Relaxed point defects in Tl8Ru8O27 (P-4m2)

Each is one defect in a periodic cell, named by the atoms that it adds and removes. Nearby atoms may have rearranged, and its site needn't be the most stable one. Unless it was free, the lattice is the bulk crystal's, which may come from another functional.

One O vacancy (O107Ru32Tl32), relaxed in r2SCAN:
171
Lattice="-7.2263 7.2263 0 0.0076 14.4601 0 -14.4525 14.4525 -20.5349" pbc="T T T"
O -19.407 26.65 -20.529
O -16.713 31.171 -20.529
O -14.451 18.068 -19.874
O -14.447 25.298 -19.878
Tl -19.95 21.685 -19.292
Tl -16.178 21.676 -19.292
Tl -19.942 28.912 -19.291
Tl -16.178 28.909 -19.291
Ru -16.259 18.057 -19.244
Ru -19.869 25.304 -19.244
Ru -16.253 25.293 -19.245
Ru -19.867 32.528 -19.245
O -18.066 18.067 -18.432
O -18.062 25.295 -18.432
O -15.872 16.652 -17.952
O -13.029 19.483 -17.952
O -12.998 16.632 -17.949
O -15.904 19.503 -17.948
O -18.064 21.681 -17.857
O -15.854 23.914 -17.936
O -12.995 23.871 -17.936
O -15.899 26.724 -17.936
O -13.039 26.681 -17.936
O -18.06 28.911 -17.869
O -14.443 21.695 -17.304
O -14.451 28.9 -17.304
Ru -14.443 16.261 -16.684
Tl -18.064 19.87 -16.679
Ru -14.458 19.874 -16.684
Tl -18.063 23.491 -16.678
Ru -14.445 23.501 -16.677
Tl -18.057 27.101 -16.684
Ru -14.449 27.094 -16.676
Tl -18.063 30.72 -16.684
O -14.451 18.067 -16.023
O -14.447 25.297 -15.893
O -13.013 15.86 -15.421
O -15.889 20.275 -15.421
O -12.998 20.256 -15.416
O -15.917 23.169 -15.393
O -12.987 23.163 -15.388
O -18.033 25.295 -15.434
O -10.861 25.3 -15.434
O -15.907 27.432 -15.388
O -12.977 27.425 -15.393
O -15.896 30.338 -15.417
O -10.838 14.454 -14.893
O -10.834 21.684 -14.909
Ru -12.639 14.454 -14.118
Ru -16.263 21.681 -14.118
Ru -12.635 21.695 -14.125
Tl -16.254 25.295 -14.098
Tl -12.639 25.299 -14.098
Ru -16.26 28.9 -14.125
Tl -16.163 18.061 -14.032
Tl -12.739 18.073 -14.032
O -14.446 21.683 -13.529
O -14.448 28.912 -13.528
O -12.228 13.004 -12.881
O -9.447 15.904 -12.881
O -9.409 20.203 -12.872
O -12.259 23.165 -12.872
O -14.447 25.297 -12.885
O -9.435 13.073 -12.835
O -12.24 15.835 -12.834
O -12.175 20.355 -12.837
O -9.493 23.013 -12.838
O -10.791 18.067 -12.313
O -10.877 25.302 -12.313
Ru -10.854 12.647 -11.541
Tl -14.444 16.25 -11.541
Ru -10.822 16.261 -11.541
Tl -14.456 19.888 -11.538
Ru -10.837 19.877 -11.547
Tl -14.442 23.399 -11.507
Ru -10.83 23.491 -11.547
Tl -14.451 27.196 -11.507
O -10.837 14.454 -10.898
O -10.834 21.684 -10.856
O -9.449 12.234 -10.255
O -12.227 16.674 -10.255
O -12.175 19.412 -10.255
O -9.493 23.957 -10.255
O -12.194 12.211 -10.237
O -9.481 16.698 -10.237
O -9.438 19.468 -10.245
O -12.229 23.901 -10.245
O -7.224 10.841 -9.57
O -7.221 18.071 -9.596
Ru -9.035 10.833 -8.963
Tl -8.945 14.443 -9.031
Tl -12.732 14.466 -9.032
Ru -12.64 18.076 -8.963
Ru -9.024 18.066 -8.968
Tl -12.723 21.682 -9.045
Tl -8.944 21.686 -9.045
Ru -12.643 25.303 -8.968
O -10.838 10.839 -8.152
O -10.837 18.069 -8.152
O -8.643 9.444 -7.657
O -5.807 12.238 -7.657
O -8.682 12.262 -7.65
O -5.761 16.638 -7.657
O -8.637 16.683 -7.657
O -8.681 19.504 -7.657
O -5.805 19.46 -7.657
O -5.766 9.42 -7.65
O -10.838 14.454 -7.633
O -10.834 21.684 -7.642
O -7.219 7.226 -6.995
O -7.23 14.456 -6.995
Ru -7.22 9.039 -6.401
Ru -7.229 12.644 -6.401
Tl -10.837 12.658 -6.422
Tl -10.838 16.251 -6.422
Ru -7.217 16.272 -6.4
Tl -10.824 19.889 -6.428
Ru -7.225 19.87 -6.4
Tl -10.843 23.48 -6.427
O -7.225 10.841 -5.622
O -7.221 18.071 -5.626
O -3.613 3.612 -5.13
O -5.751 5.753 -5.127
O -8.699 8.7 -5.127
O -5.76 8.692 -5.127
O -3.61 10.845 -5.13
O -8.689 12.991 -5.127
O -5.75 12.983 -5.127
O -8.698 15.93 -5.128
O -5.756 15.922 -5.127
O -8.685 20.22 -5.127
O -3.612 7.228 -4.634
O -3.608 14.458 -4.639
Ru -5.413 7.232 -3.853
Ru -9.036 14.451 -3.853
Ru -5.409 14.461 -3.855
Ru -9.033 21.681 -3.855
Tl -9.024 10.847 -3.83
Tl -5.425 10.836 -3.83
Tl -9.025 18.079 -3.824
Tl -5.416 18.063 -3.823
O -7.227 7.226 -3.26
O -7.223 14.457 -3.26
O -4.999 5.818 -2.596
O -2.188 5.775 -2.599
O -2.224 8.639 -2.596
O -5.035 8.681 -2.599
O -7.225 10.841 -2.629
O -4.992 13.047 -2.597
O -2.185 13.01 -2.597
O -5.031 15.907 -2.597
O -2.224 15.87 -2.597
O -7.221 18.071 -2.631
O -3.606 10.843 -2.109
O -3.609 18.074 -2.109
Ru -3.619 5.422 -1.288
Ru -3.604 9.034 -1.288
Ru -3.614 12.654 -1.287
Ru -3.601 16.262 -1.287
Tl -7.22 8.944 -1.22
Tl -7.23 12.739 -1.22
Tl -7.218 16.173 -1.223
Tl -7.223 19.97 -1.223
O -3.611 7.228 -0.649
O -3.608 14.458 -0.639
O -4.961 4.961 0.002
O -2.223 5.001 -0.003
O -5 9.456 -0.003
O -2.262 9.496 0.002
O -2.216 12.237 0.001
O -5 16.68 0.001
